Relaxed structures: amorphous SiO2/HfO2 with an oxide layer of 50% Al and 50% Ce

Each slab has the added oxide between SiO2 below and HfO2 above. Learned potentials melted, quenched and relaxed it. DFT then relaxed only its middle, for up to 12 steps.

A slab (Al4Ce4Hf24O110Si24), relaxed in r2SCAN:
166
Lattice="10.5 0 0 0 10.5 0 0 0 29" pbc="T T F"
O 3.967 4.629 5.144
O 3.258 1.998 5.379
O 1.226 3.705 5.435
O 4.621 7.228 5.477
Si 2.859 3.557 5.739
O 6.643 5.344 5.807
Si 5.016 5.669 5.891
O 6.356 9.007 6.141
O 9.648 1.973 6.207
O 9.304 4.615 6.187
O 8.404 7.239 6.245
O 3.869 9.921 6.196
Si 10.417 3.417 6.418
Si 4.815 8.59 6.411
O 8.76 9.915 6.368
Si 3.644 0.997 6.626
Si 8.084 5.656 6.572
Si 7.81 8.662 6.773
Si 8.967 0.831 7.156
O 5.014 1.647 7.214
O 2.965 3.715 7.35
O 4.716 5.544 7.469
O 7.546 1.38 7.714
O 2.458 1.23 7.768
O 0.539 3.223 7.936
O 4.599 8.04 7.94
O 2.336 6.853 8.124
O 8.011 5.58 8.2
Si 2.073 2.758 8.302
Si 6.07 1.26 8.361
Si 3.93 6.607 8.366
O 7.625 8.585 8.406
O 9.85 0.458 8.45
O 5.637 10.237 8.73
O 10.43 6.488 8.924
O 0.984 8.976 9.016
Si 1.224 7.391 9.167
Si 9.025 5.827 9.484
O 5.95 2.299 9.578
Si 6.687 9.319 9.563
Si 0.178 10.205 9.597
O 2.48 3.177 9.78
O 4.098 6.149 9.903
O 1.198 0.752 10.315
O 7.537 10.408 10.444
O 9.612 4.666 10.525
O 7.985 6.574 10.521
O 5.788 8.401 10.542
O 1.762 7.101 10.679
O 9.819 9.537 10.825
O 6.232 4.548 10.896
Si 5.957 2.941 11.062
Si 3.114 6.355 11.164
Si 2.927 3.319 11.298
Si 8.709 0.005 11.584
O 4.403 2.798 11.602
Si 7.054 5.743 11.598
O 2.765 4.884 11.803
Si 0.879 1.118 11.872
O 9.726 1.311 11.898
O 7.03 2.243 12.026
Si 5.302 8.074 12.069
O 1.827 2.462 12.173
Si 9.661 4.96 12.162
O 3.765 7.449 12.164
O 10.406 6.329 12.53
O 6.186 6.767 12.469
O 8.093 5.052 12.644
O 1.358 10.479 12.9
O 5.437 9.314 13.035
O 8.189 10.018 12.988
O 10.114 3.761 13.14
Ce 0.822 7.942 13.641
Ce 7.865 2.838 14.004
O 6.139 3.866 14.026
Al 6.811 9.782 14.02
Ce 1.49 3.742 14.425
Al 1.14 0.118 14.688
O 10.399 9.331 14.755
O 6.587 0.799 14.945
O 1.004 1.802 14.945
O 3.543 4.857 14.896
O 1.461 6.554 14.991
O 7.035 8.375 15.051
Al 5.132 4.286 15.332
O 2.385 9.56 15.32
O 3.859 7.557 15.912
O 8.242 3.582 15.974
Al 2.84 6.066 16.003
O 1.329 4.259 16.303
Hf 5.857 7.579 16.286
O 4.842 2.861 16.367
O 5.693 5.5 16.552
Si 3.264 9.143 16.625
O 4.863 9.613 16.554
Hf 5.628 0.997 16.69
O 2.686 0.004 17.662
O 7.239 0.608 17.748
O 3.051 5.501 17.72
O 2.59 8.122 17.846
Hf 8.464 3.979 17.92
O 10.059 5.299 17.926
O 6.76 8.114 17.985
O 10.13 2.828 18.092
O 9.948 8.255 18.119
O 10.007 0.195 18.167
O 2.99 2.933 18.236
O 6.552 3.161 18.229
Hf 4.704 4.064 18.243
Hf 1.284 4.143 18.335
Hf 1.13 9.509 18.548
Hf 8.336 9.55 18.512
O 4.934 0.836 18.839
O 7.802 5.615 19.116
O 4.863 5.692 19.457
Ce 9.934 6.654 19.533
Hf 3.075 6.905 19.507
Hf 3.128 1.483 19.562
Hf 6.652 1.682 19.645
Hf 10.069 1.592 19.677
O 1.47 5.62 19.733
Hf 6.431 6.99 19.686
O 1.376 0.42 19.931
O 8.246 0.362 20.038
O 8.378 2.944 20.012
O 1.234 2.924 20.1
O 4.772 2.958 20.116
O 4.702 8.135 20.099
O 1.365 8.19 20.094
O 8.176 8.187 20.122
O 3.037 1.774 21.76
O 6.534 1.776 21.758
O 10.032 1.773 21.755
O 3.036 7.024 21.758
O 6.53 7.024 21.76
O 10.035 7.023 21.755
O 6.533 9.552 21.95
O 3.038 4.301 21.951
O 6.531 4.301 21.952
O 10.036 4.299 21.95
O 3.037 9.55 21.951
O 10.035 9.55 21.95
Hf 1.287 3.185 22.238
Hf 4.784 3.183 22.242
Hf 8.284 3.185 22.24
Hf 1.285 8.436 22.237
Hf 4.785 8.434 22.241
Hf 8.284 8.436 22.239
Hf 3.037 0.52 23.342
Hf 6.535 0.521 23.342
Hf 10.036 0.523 23.339
Hf 3.037 5.77 23.342
Hf 6.534 5.769 23.344
Hf 10.036 5.77 23.339
O 1.281 1.816 23.712
O 4.789 1.814 23.718
O 8.287 1.815 23.715
O 1.282 7.064 23.708
O 4.785 7.063 23.716
O 8.287 7.062 23.709
O 1.288 4.622 23.765
O 4.783 4.62 23.773
O 8.284 4.621 23.766
O 1.287 9.875 23.763
O 4.786 9.871 23.769
O 8.284 9.873 23.765

A slab (Al4Ce4Hf24O110Si24), relaxed in r2SCAN:
166
Lattice="10.5 0 0 0 10.5 0 0 0 29" pbc="T T F"
O 2.502 4.258 5.092
O 5.231 5.897 5.314
O 10.445 3.09 5.511
Si 3.899 4.96 5.742
O 7.493 2.953 5.936
O 7.966 6.501 5.971
Si 1.437 3.488 6.105
O 4.702 3.563 6.069
Si 9.06 3.06 6.451
Si 6.396 6.218 6.458
O 0.376 6.528 6.484
O 3.147 6.063 6.714
O 2.119 2.193 6.769
Si 6.14 3.351 6.818
Si 9.309 6.097 6.854
O 9.16 4.525 7.095
O 5.918 7.503 7.314
O 6.425 4.864 7.395
Si 1.668 5.991 7.404
O 9.197 1.808 7.484
O 1.319 4.409 7.465
O 5.834 2.175 7.888
O 3.481 0.656 8.134
O 5.696 10.062 8.053
Si 2.323 1.757 8.322
O 9.209 6.753 8.302
Si 6.169 8.598 8.473
Si 5.029 0.92 8.553
O 7.749 8.847 8.665
O 0.892 1.212 8.843
O 1.892 6.64 8.884
Si 9.854 1.72 8.967
Si 8.724 7.769 9.398
O 2.8 2.831 9.502
O 9.927 3.216 9.627
O 9.015 0.717 9.938
O 5.615 8.122 9.956
O 5.266 0.872 10.12
O 9.767 8.71 10.202
Si 1.863 6.26 10.43
O 7.859 6.944 10.501
O 3.107 5.242 10.604
Si 3.371 3.668 10.813
O 0.433 5.514 10.765
Si 10.009 4.163 10.945
O 4.941 3.293 10.958
Si 8.986 9.943 10.963
O 2.169 7.67 11.201
Si 6.702 7.873 11.159
Si 5.396 1.776 11.433
O 7.481 9.325 11.489
O 8.564 4.332 11.588
O 6.901 1.863 11.949
O 0.365 3.342 12.09
O 2.79 3.401 12.319
O 9.616 10.295 12.382
O 4.369 1.127 12.492
O 6.151 7.145 12.505
Al 7.77 3.196 12.623
Si 2.745 8.002 12.681
O 4.233 8.624 12.936
O 1.382 1.212 13.213
Al 3.184 2.023 13.297
Si 0.102 2.338 13.29
O 9.026 2.092 13.407
O 2.676 6.529 13.351
O 1.823 9.096 13.438
Si 5.4 7.848 13.787
O 6.99 3.871 14.028
Ce 8.175 10.4 14.093
Si 1.38 10.392 14.286
Ce 1.736 5.016 14.392
O 0.03 6.344 14.402
O 6.641 8.513 14.604
O 0.47 3.007 14.735
O 6.645 0.983 14.79
O 3.734 2.717 14.76
O 10.456 9.979 14.874
O 4.548 7.176 15.055
O 2.226 0.555 15.489
Ce 6.991 2.929 15.803
Ce 0.197 7.821 15.834
O 8.879 1.333 16.053
O 1.82 6.228 16.153
O 8.575 8.982 16.173
Al 10.104 2.656 16.256
Si 3.695 3.048 16.326
O 2.463 8.692 16.326
O 8.965 3.988 16.433
Si 3.93 7.981 16.37
O 2.277 3.821 16.493
Al 6.907 8.366 16.474
O 5.024 3.984 16.57
O 5.181 9.028 16.691
O 3.764 1.794 17.431
Hf 1.962 0.199 17.499
O 0.358 1.633 17.5
O 6.96 6.848 17.533
Hf 8.899 0.14 17.707
O 3.935 6.942 17.653
O 6.867 1.443 17.772
O 10.336 6.724 17.772
O 0.229 9.504 17.89
Hf 1.828 5.337 17.964
O 7.097 4.181 18.146
O 7.171 9.433 18.108
O 0.208 4.15 18.22
Hf 5.391 0.031 18.341
Hf 8.917 5.149 18.272
Hf 5.385 5.331 18.32
O 3.499 9.773 18.444
O 3.566 4.495 18.569
O 1.984 1.392 19.346
O 8.94 1.415 19.321
O 1.907 6.741 19.415
Hf 0.256 2.538 19.518
Hf 7.106 2.606 19.517
Hf 0.098 8.013 19.518
Hf 3.57 2.706 19.583
Hf 7.159 7.877 19.551
Hf 3.532 8.024 19.572
O 8.737 6.614 19.683
O 5.27 1.461 19.753
O 5.397 6.732 19.756
O 5.461 3.948 19.993
O 8.867 3.878 19.958
O 8.922 9.146 19.969
O 5.427 9.23 19.97
O 1.817 3.815 20.099
O 1.773 9.088 20.096
O 0.115 2.736 21.66
O 3.612 2.736 21.661
O 7.115 2.738 21.66
O 0.116 7.986 21.662
O 3.614 7.986 21.663
O 7.118 7.987 21.663
O 0.119 0.012 21.856
O 3.618 0.012 21.857
O 7.119 0.013 21.854
O 0.121 5.263 21.857
O 3.619 5.262 21.857
O 7.12 5.264 21.854
Hf 1.869 4.147 22.146
Hf 5.37 4.149 22.144
Hf 8.869 4.15 22.144
Hf 1.868 9.398 22.148
Hf 5.368 9.4 22.146
Hf 8.868 9.399 22.147
Hf 0.119 1.485 23.244
Hf 3.619 1.485 23.245
Hf 7.12 1.485 23.243
Hf 0.121 6.734 23.247
Hf 3.621 6.732 23.247
Hf 7.121 6.734 23.246
O 1.865 2.777 23.619
O 5.366 2.779 23.616
O 8.866 2.779 23.616
O 1.866 8.027 23.622
O 5.367 8.028 23.618
O 8.869 8.029 23.62
O 1.87 0.336 23.671
O 5.371 0.337 23.669
O 8.869 0.337 23.67
O 1.872 5.586 23.672
O 5.372 5.587 23.67
O 8.87 5.587 23.67

A slab (Al4Ce4Hf24O110Si24), relaxed in r2SCAN:
166
Lattice="10.5 0 0 0 10.5 0 0 0 29" pbc="T T F"
O 4.016 4.548 5.281
O 1.372 5.433 5.401
O 9.2 5.596 5.353
O 5.059 8.904 5.362
O 6.581 5.103 5.487
O 3.246 7.139 5.461
O 7.426 7.683 5.527
O 5.934 2.507 5.645
O 7.062 10.428 5.599
O 8.515 2.015 5.748
O 2.529 9.743 5.739
O 0.161 3.307 5.921
Si 2.9 5.617 5.868
Si 7.759 6.128 5.936
Si 5.436 4.038 5.953
Si 3.629 8.592 6.033
Si 6.535 8.962 6.028
O 0.315 0.647 6.051
Si 0.003 4.905 6.074
Si 7.073 1.446 6.179
Si 9.963 1.967 6.451
Si 1.467 10.311 6.824
O 2.956 5.472 7.494
O 7.894 6.068 7.547
O 0.84 8.974 7.543
O 5.168 4.098 7.568
O 10.377 5.223 7.673
O 3.792 8.636 7.669
O 6.391 8.9 7.667
O 7.075 1.338 7.797
O 2.117 0.875 7.898
O 5.305 6.587 8.027
O 9.82 1.981 8.071
Si 4.356 5.309 8.292
O 4.625 1.343 8.377
Si 5.158 8.145 8.41
Si 9.157 5.873 8.526
O 9.666 7.384 8.989
Si 0.054 8.752 8.968
Si 3.145 1.231 9.082
Si 6.093 1.301 9.054
O 9.752 10.144 9.227
Si 9.888 1.241 9.486
O 8.801 4.839 9.693
O 2.888 2.678 9.774
O 4.117 5.227 9.899
O 6.434 0.004 9.989
O 4.982 8.329 9.976
O 6.277 2.572 10.089
O 2.982 0.09 10.25
O 1.091 8.677 10.208
O 8.65 1.621 10.408
O 0.637 1.743 10.364
O 6.535 5.519 10.738
Si 1.739 2.816 10.947
Si 8.027 5.075 11.088
Si 7.467 2.311 11.181
Si 5.015 5.471 11.225
Si 1.976 9.64 11.18
O 1.181 4.29 11.253
Si 4.53 8.347 11.527
Si 6.765 10.135 11.555
O 8.862 6.193 11.843
O 2.987 8.561 11.847
O 7.906 3.67 11.917
O 7.92 9.094 11.853
O 4.793 6.853 12.031
O 6.895 1.172 12.208
O 5.346 9.591 12.21
O 2.359 2.178 12.315
O 4.637 4.412 12.405
O 1.213 10.332 12.385
Ce 0.619 5.911 12.72
Al 8.549 7.721 12.78
O 10.283 7.728 13.146
Al 1.419 1.165 13.483
Ce 4.565 1.649 13.494
Si 3.998 4.953 13.886
O 2.611 5.795 13.859
O 7.426 7.037 13.902
O 0.044 1.859 14.246
O 3.614 3.475 14.391
O 5.966 0.9 14.61
O 10.479 5.024 14.604
O 2.787 1.118 14.705
O 5.072 5.659 14.828
O 8.022 3.293 15.524
Hf 10.062 3.186 15.565
Ce 7.064 6.033 15.663
Al 3.061 2.498 15.9
O 1.588 3.517 16.054
O 4.879 2.606 16.187
Ce 1.573 5.983 16.166
Hf 6.772 1.913 16.269
O 0.92 7.821 16.268
O 8.251 7.561 16.419
O 7.124 0.289 17.437
O 10.218 2.213 17.417
O 10.435 5 17.517
O 2.984 2.257 17.734
O 6.067 5.333 17.654
O 2.926 4.818 17.817
O 3.121 7.502 17.838
Hf 8.043 8.916 17.898
O 10.004 9.764 17.869
O 3.106 9.928 17.897
O 6.629 2.746 18.053
O 6.125 8.194 18.073
Hf 1.373 8.804 18.061
Hf 1.24 3.37 18.209
Hf 4.801 3.579 18.201
Al 4.46 8.628 18.588
O 8.388 7.286 19.112
O 1.018 7.163 19.173
Hf 9.981 0.822 19.301
Hf 6.458 6.346 19.343
Hf 3.08 0.827 19.368
Hf 6.74 1.122 19.433
Hf 9.815 5.854 19.352
Hf 2.948 6.143 19.391
O 4.766 2.03 19.538
O 1.224 1.915 19.586
O 8.455 1.981 19.691
O 1.174 4.68 19.826
O 4.678 4.758 19.82
O 8.139 4.888 19.821
O 4.618 7.259 19.798
O 1.284 9.929 19.805
O 4.725 9.969 19.798
O 8.12 9.961 19.767
O 2.96 0.631 21.473
O 6.463 0.63 21.471
O 9.96 0.631 21.476
O 2.962 5.879 21.462
O 6.463 5.88 21.461
O 9.962 5.879 21.46
O 2.962 3.35 21.66
O 6.459 3.352 21.661
O 9.96 3.352 21.662
O 2.962 8.605 21.665
O 6.46 8.604 21.665
O 9.961 8.604 21.666
Hf 1.211 4.465 21.942
Hf 4.711 4.465 21.945
Hf 8.21 4.466 21.943
Hf 1.211 9.719 21.958
Hf 4.712 9.717 21.955
Hf 8.211 9.718 21.956
Hf 2.961 7.127 23.047
Hf 6.46 7.127 23.047
Hf 9.96 7.126 23.047
Hf 2.961 1.882 23.055
Hf 6.46 1.88 23.054
Hf 9.959 1.883 23.056
O 1.212 0.585 23.432
O 4.715 0.583 23.429
O 8.209 0.585 23.432
O 1.21 5.831 23.417
O 4.712 5.831 23.418
O 8.213 5.832 23.418
O 1.211 3.027 23.472
O 4.709 3.025 23.476
O 8.209 3.027 23.473
O 1.211 8.271 23.476
O 4.709 8.271 23.477
O 8.209 8.272 23.476

A slab (Al4Ce4Hf24O110Si24), relaxed in r2SCAN:
166
Lattice="10.5 0 0 0 10.5 0 0 0 29" pbc="T T F"
O 6.726 3.791 5.192
O 4.233 2.712 5.262
O 1.91 1.123 5.652
O 9.252 4.657 5.688
Si 5.255 3.833 5.878
O 4.84 5.424 5.856
O 0.233 6.815 6.005
O 0.331 9.541 6.027
Si 3.357 1.663 6.178
Si 7.985 3.82 6.22
O 4.16 0.255 6.406
O 8.288 2.269 6.539
O 8.543 8.26 6.481
Si 10.364 5.351 6.644
Si 10.164 8.204 6.641
Si 1.011 0.326 6.753
O 1.026 4.237 6.787
O 6.202 9.382 6.88
O 4.175 7.852 7.012
Si 4.406 6.244 7.222
Si 4.647 9.438 7.259
O 10.489 1.35 7.459
O 2.946 2.609 7.46
O 5.408 3.419 7.474
Si 7.622 9.087 7.534
O 7.623 4.59 7.611
O 3.037 5.492 7.613
Si 8.918 1.454 7.777
Si 2.288 4.052 7.788
O 8.337 10.475 7.871
O 1.908 10.267 7.978
O 9.9 5.67 8.176
O 10.433 8.205 8.255
O 5.475 5.844 8.431
Si 6.268 4.406 8.464
O 4.267 9.809 8.801
O 7.386 8.302 8.919
O 8.599 2.178 9.175
Si 10.288 6.881 9.182
O 1.845 4.022 9.336
Si 2.79 10.3 9.354
O 6.778 3.91 9.918
O 3.238 1.207 9.969
O 5.997 1.524 10.088
Si 7.386 2.414 10.247
O 0.908 6.528 10.269
O 9.189 7.277 10.408
Si 7.949 8.399 10.409
O 4.146 3.44 10.497
O 1.935 9.637 10.617
Si 4.52 1.867 10.705
Si 2.641 4.039 10.729
O 8.445 9.792 10.958
O 6.84 7.649 11.237
O 3.02 5.481 11.389
O 8.098 2.104 11.647
Al 0.014 6.887 11.734
O 1.731 3.209 11.793
Al 8.759 0.548 12.125
Si 1.212 9.756 12.096
O 0.101 0.494 12.288
O 4.472 1.534 12.273
O 5.486 5.917 12.496
O 0.366 8.414 12.488
Si 3.934 5.551 12.717
Si 6.215 7.348 12.652
O 5.128 8.502 12.929
O 9.909 5.871 12.988
O 2.191 9.887 13.405
O 3.932 4.148 13.521
O 7.935 0.207 13.641
Ce 1.047 2.466 13.63
Al 4.461 2.504 13.688
O 3.24 6.606 13.737
O 7.354 7.285 13.8
O 6.074 2.25 14.364
Hf 8.76 6.178 14.514
O 9.69 2.098 14.627
Ce 4.019 8.88 14.599
Si 6.842 0.777 14.65
O 3.179 1.919 14.736
O 1.331 4.209 14.804
O 5.722 10.242 15.094
Ce 0.489 9.137 15.236
O 7.774 4.68 15.277
O 1.148 0.818 15.635
Ce 2.775 5.47 15.622
O 1.956 7.865 15.577
O 9.666 7.352 15.86
O 7.639 1.514 15.974
O 4.579 7.233 15.983
Si 2.608 1.302 16.116
Si 9.331 1.46 16.068
Hf 6.55 3.435 16.088
O 4.593 3.881 16.15
O 9.437 10.38 16.505
O 3.428 10.455 16.513
O 9.972 2.252 17.32
O 2.589 2.296 17.419
O 0.398 5.243 17.42
O 0.65 8.967 17.704
O 7.59 3.365 17.81
O 3.312 5.605 17.822
O 5.391 1.867 17.942
O 5.834 5.291 17.908
Hf 4.789 7.072 17.916
O 5.879 8.988 17.855
Hf 10.193 7.022 17.956
Hf 4.261 3.779 18.248
Hf 4.523 10.481 18.237
Al 9.672 10.075 18.321
Hf 9.652 3.931 18.361
O 8.7 5.829 18.587
O 8.797 8.5 18.618
O 3.493 8.427 18.679
O 8.192 0.396 19.003
O 2.951 0.291 19.436
Hf 1.785 2.022 19.423
Hf 7.04 2.023 19.388
Hf 1.76 8.989 19.443
Hf 7.093 9.04 19.437
Hf 7.073 5.17 19.495
O 0.353 0.119 19.682
O 3.108 3.338 19.745
O 0.37 3.389 19.802
O 6.095 7.146 19.764
O 0.603 7.326 19.767
O 5.795 0.159 19.909
O 5.672 3.644 19.872
O 8.304 3.57 20.015
O 1.659 1.899 21.538
O 6.909 1.902 21.537
O 1.657 5.389 21.539
O 6.908 5.392 21.539
O 1.655 8.89 21.535
O 6.905 8.895 21.534
O 4.382 1.892 21.738
O 9.63 1.893 21.732
O 4.38 5.39 21.738
O 9.63 5.392 21.735
O 4.377 8.888 21.732
O 9.629 8.893 21.726
Hf 0.243 0.143 22.018
Hf 5.491 0.14 22.019
Hf 0.246 3.643 22.022
Hf 5.496 3.642 22.026
Hf 0.242 7.142 22.018
Hf 5.491 7.14 22.021
Hf 2.907 1.889 23.125
Hf 8.157 1.891 23.122
Hf 2.906 5.387 23.127
Hf 8.157 5.392 23.124
Hf 2.905 8.886 23.122
Hf 8.156 8.892 23.118
O 1.609 0.143 23.491
O 4.05 0.134 23.545
O 6.86 0.145 23.491
O 9.302 0.14 23.543
O 1.613 3.642 23.5
O 6.863 3.645 23.501
O 9.305 3.64 23.545
O 1.609 7.139 23.494
O 4.05 7.139 23.549
O 6.861 7.146 23.492
O 9.302 7.145 23.544
O 4.055 3.638 23.551

A slab (Al4Ce4Hf24O110Si24), relaxed in r2SCAN:
166
Lattice="10.5 0 0 0 10.5 0 0 0 29" pbc="T T F"
O 2.177 1.953 5.009
O 4.917 3.121 5.271
O 10.025 1.533 5.427
O 7.594 2.522 5.524
O 1.139 9.95 5.529
O 7.888 10.375 5.656
Si 1.027 1.058 5.787
Si 3.613 2.255 5.782
O 4.228 0.771 5.956
Si 8.544 1.323 6.072
Si 6.32 3.353 6.108
O 6.665 4.953 6.116
O 7.317 7.693 6.053
O 0.892 7.412 6.268
O 9.104 5.886 6.389
O 3.289 8.769 6.407
O 0.946 4.78 6.61
Si 1.653 8.799 6.576
Si 7.544 6.204 6.696
Si 7.343 9.203 6.656
Si 0.102 6.146 6.918
Si 4.272 9.977 6.926
O 5.803 9.532 7.048
O 3.107 3.1 7.082
O 1.308 1.248 7.393
O 6.145 2.661 7.587
Si 2.081 4.221 7.617
O 8.712 1.345 7.716
O 8.376 9.32 7.936
O 3.034 5.487 7.973
O 1.35 9.315 8.118
O 3.615 0.023 8.311
O 7.179 6.339 8.275
Si 2.012 0.276 8.504
O 10.498 6.438 8.497
Si 8.544 0.18 8.84
O 1.062 3.65 8.762
Si 6.038 3.356 9.054
O 5.088 4.632 9.133
O 7.448 4.016 9.461
Si 3.645 5.239 9.499
O 9.913 0.133 9.716
O 2.187 1.481 9.705
Si 7.478 5.636 9.72
O 7.276 0.298 9.812
Si 1.66 3.01 10.106
Si 10.337 6.548 10.099
O 5.638 2.241 10.185
O 2.939 3.994 10.323
O 8.953 5.793 10.341
O 3.6 6.589 10.338
O 10.152 8.117 10.457
O 1.76 9.752 10.653
Si 0.151 9.602 10.768
Si 6.779 1.35 10.932
O 6.64 6.307 10.918
O 0.807 5.872 11.218
O 0.606 2.763 11.299
Ce 3.448 0.455 11.526
O 8.013 2.12 11.566
O 4.836 8.817 11.81
O 5.948 0.538 12.071
O 10.132 10.084 12.238
Al 7.434 6.931 12.342
Ce 3.676 7.011 12.415
O 7.418 8.765 12.41
O 3.064 2.277 12.577
Ce 9.739 1.964 12.725
O 4.332 5.036 12.719
Si 5.995 9.499 12.7
O 9.114 6.941 12.983
Hf 0.359 5.702 13.186
O 9.551 4.11 13.421
O 1.635 7.33 13.368
O 3.319 10.262 13.367
O 6.835 4.135 13.539
O 6.119 6.644 13.52
Si 5.595 5.113 13.722
Hf 9.045 9.053 13.803
O 1.709 4.207 13.888
Si 2.391 2.751 13.978
O 8.414 0.472 14.072
O 1.166 1.554 14.269
O 5.782 9.614 14.28
Al 8.231 4.189 14.565
O 0.269 9.501 14.841
O 3.59 7.154 14.948
Hf 4.387 0.256 15.136
O 5.819 1.752 15.148
O 3.437 2.357 15.212
O 4.972 4.764 15.215
O 0.154 6.597 15.303
Si 1.072 0.322 15.396
Al 7.518 1.262 15.415
Hf 1.802 7.936 15.354
O 8.484 8.097 15.416
O 8.35 2.794 15.579
O 2.439 9.966 15.686
O 8.292 5.439 15.781
Al 4.991 3.132 15.948
Si 9.169 6.784 16.056
Hf 4.01 6.058 16.624
O 0.472 0.945 16.719
O 7.587 0.399 16.873
O 4.629 10.392 17.006
O 3.054 4.371 17.163
O 2.384 7.23 17.24
O 6.138 3.482 17.286
O 5.629 6.737 17.394
O 10.204 4.018 17.522
O 9.391 6.915 17.638
Ce 8.125 3.833 17.788
Hf 1.481 3.959 18.321
Hf 0.506 0.48 18.67
O 2.086 9.748 18.682
O 9.489 9.687 18.74
Hf 3.98 0.004 18.833
Hf 7.652 0.186 18.757
O 9.168 1.796 18.916
O 2.115 2.034 18.884
O 5.801 1.134 19.161
Hf 5.816 7.205 19.29
O 7.234 8.722 19.323
Hf 2.333 7.534 19.353
Hf 9.153 7.743 19.401
O 4.29 8.646 19.426
O 1.3 5.554 19.467
O 4.063 6.046 19.59
O 7.593 5.977 19.563
O 0.536 8.025 19.848
O 0.558 3.38 20.429
O 7.562 3.38 20.351
O 4.091 3.325 20.51
O 0.536 0.871 20.742
O 3.885 0.831 20.755
O 7.69 0.871 20.808
Hf 5.821 2.3 20.89
Hf 9.303 2.341 20.967
Hf 2.347 2.373 21.009
O 2.322 6.771 21.337
O 5.823 6.77 21.332
O 9.336 6.767 21.336
Hf 0.593 5.233 21.536
Hf 4.093 5.237 21.534
Hf 7.598 5.234 21.534
O 2.342 4.248 22.033
O 9.342 4.244 22.041
O 5.843 4.25 22.031
O 2.326 9.341 22.014
O 5.832 9.343 22.002
O 9.326 9.337 22.017
Hf 0.572 10.44 22.561
Hf 4.074 10.442 22.551
Hf 7.575 10.442 22.563
O 2.332 1.278 22.716
O 5.831 1.278 22.718
O 9.333 1.274 22.734
Hf 2.329 7.673 23.143
Hf 5.83 7.678 23.137
Hf 9.332 7.67 23.144
O 0.583 6.419 23.281
O 4.083 6.423 23.275
O 7.583 6.425 23.272
O 0.579 8.86 23.863
O 4.085 8.864 23.854
O 7.572 8.863 23.863
